Relaxed structures: Pnma Ir3Si4(100) on Pbam PbZrO3(011)

4 cells of Ir3Si4(100) on 1 of PbZrO3(011), with [001] along [100]; the film is strained by +1.6% and −2.7% in the plane and +0.5% along its normal. The learned potential PET-MAD placed the film on the substrate, for up to three pairs of terminations. DFT then relaxed up to 6 Å on each side of the interface, with the rest of the substrate held and the rest of the film rigid, and the same atoms of each slab alone.

The strained slab of Pnma Ir3Si4(100) alone (48 Ir and 64 Si atoms), relaxed in r2SCAN+rVV10:
112
Lattice="5.8805 0 0 0 14.369 0 0 0 32" pbc="T T F"
Si 1.184 3.156 7.05
Si 5.565 6.748 6.951
Si 1.184 10.34 7.05
Si 5.565 13.933 6.95
Ir 5.64 1.556 8.08
Ir 5.64 4.755 8.08
Ir 5.64 8.741 8.08
Ir 5.64 11.94 8.08
Ir 3.3 3.156 8.156
Ir 3.46 6.748 8.199
Ir 3.3 10.34 8.156
Ir 3.46 13.932 8.199
Si 2.014 1.28 8.457
Si 2.014 5.031 8.456
Si 2.014 8.465 8.457
Si 2.014 12.215 8.456
Si 5.293 6.748 9.643
Si 5.293 13.932 9.643
Si 5.14 3.156 9.764
Si 5.14 10.34 9.764
Si 2.457 3.155 10.368
Si 2.524 6.747 10.382
Si 2.457 10.339 10.368
Si 2.524 13.931 10.382
Ir 0.868 1.344 10.777
Ir 0.868 4.968 10.777
Ir 0.868 8.528 10.777
Ir 0.868 12.152 10.777
Ir 4.412 6.745 11.947
Ir 4.412 13.93 11.947
Ir 4.41 3.153 11.982
Ir 4.41 10.338 11.982
Si 2.772 1.351 12.289
Si 2.772 4.951 12.289
Si 2.772 8.535 12.289
Si 2.772 12.136 12.289
Si 0.161 1.364 13.07
Si 0.161 4.957 13.07
Si 0.161 8.549 13.07
Si 0.161 12.141 13.07
Si 3.309 3.145 14.074
Si 3.309 6.737 14.074
Si 3.309 10.329 14.074
Si 3.309 13.922 14.074
Ir 1.988 1.344 14.648
Ir 1.988 4.936 14.648
Ir 1.988 8.528 14.648
Ir 1.988 12.12 14.648
Ir 5.556 3.173 14.7
Ir 5.556 6.765 14.7
Ir 5.556 10.357 14.7
Ir 5.556 13.95 14.7
Si 4.258 1.365 15.736
Si 4.258 4.957 15.736
Si 4.258 8.55 15.736
Si 4.258 12.142 15.736
Si 1.318 3.163 16.457
Si 1.318 6.756 16.457
Si 1.318 10.348 16.457
Si 1.318 13.94 16.457
Ir 2.621 1.385 17.496
Ir 4.93 3.143 17.544
Ir 2.621 4.977 17.496
Ir 4.93 6.735 17.544
Ir 2.621 8.569 17.496
Ir 4.93 10.327 17.544
Ir 2.621 12.162 17.496
Ir 4.93 13.919 17.544
Si 0.37 1.35 18.119
Si 0.37 4.942 18.119
Si 0.37 8.534 18.119
Si 0.37 12.127 18.119
Si 3.105 3.167 19.124
Si 3.105 6.759 19.124
Si 3.105 10.351 19.124
Si 3.105 13.944 19.124
Si 5.726 3.166 19.891
Si 5.726 6.758 19.891
Si 5.726 10.351 19.891
Si 5.726 13.943 19.891
Ir 1.49 1.372 20.238
Ir 1.49 4.964 20.238
Ir 1.49 8.556 20.238
Ir 1.49 12.149 20.238
Ir 3.852 3.171 21.411
Ir 3.852 6.763 21.411
Ir 3.852 10.355 21.411
Ir 3.852 13.947 21.411
Si 5.459 1.373 21.82
Si 5.459 4.965 21.82
Si 5.459 8.557 21.82
Si 5.459 12.15 21.82
Si 2.211 1.375 22.532
Si 2.211 4.967 22.532
Si 2.211 8.559 22.532
Si 2.211 12.152 22.532
Si 4.929 3.167 23.645
Si 4.929 6.759 23.645
Si 4.929 10.352 23.645
Si 4.929 13.944 23.645
Ir 0.349 1.371 24.094
Ir 2.633 3.169 24.075
Ir 0.349 4.963 24.094
Ir 2.633 6.761 24.075
Ir 0.349 8.556 24.094
Ir 2.633 10.353 24.075
Ir 0.349 12.148 24.094
Ir 2.633 13.945 24.075
Si 3.875 1.372 25.063
Si 3.875 4.965 25.063
Si 3.875 8.557 25.063
Si 3.875 12.149 25.063
